Relaxed crystal structures

Sr3MnTi2O9 (P-3m1), relaxed in r2SCAN+U:
{"group": "P-3m1", "cell": {"a": 5.473, "c": 6.705}, "sites": [["Sr", "1a", 0, 0, 0], ["Sr", "2d", "1/3", "2/3", 0.3359], ["Mn", "1b", 0, 0, 0.5], ["Ti", "2d", "1/3", "2/3", 0.8301], ["O", "3e", 0.5, 0, 0], ["O", "6i", 0.1639, 0.8361, 0.6634]]}

SmTiO3 (Pnma), relaxed in r2SCAN+U:
{"group": "Pbnm", "cell": {"a": 5.423, "b": 5.773, "c": 7.698}, "sites": [["Sm", "4c", 0.9787, 0.0712, 0.25], ["Ti", "4b", 0, 0.5, 0], ["O", "4c", 0.1109, 0.4668, 0.25], ["O", "8d", 0.6955, 0.3062, 0.0525]]}

SmTiO3 (Pnma), relaxed in HSE06:
{"group": "Pbnm", "cell": {"a": 5.411, "b": 5.753, "c": 7.674}, "sites": [["Sm", "4c", 0.9786, 0.0709, 0.25], ["Ti", "4b", 0, 0.5, 0], ["O", "4c", 0.1095, 0.4675, 0.25], ["O", "8d", 0.6965, 0.3058, 0.0522]]}
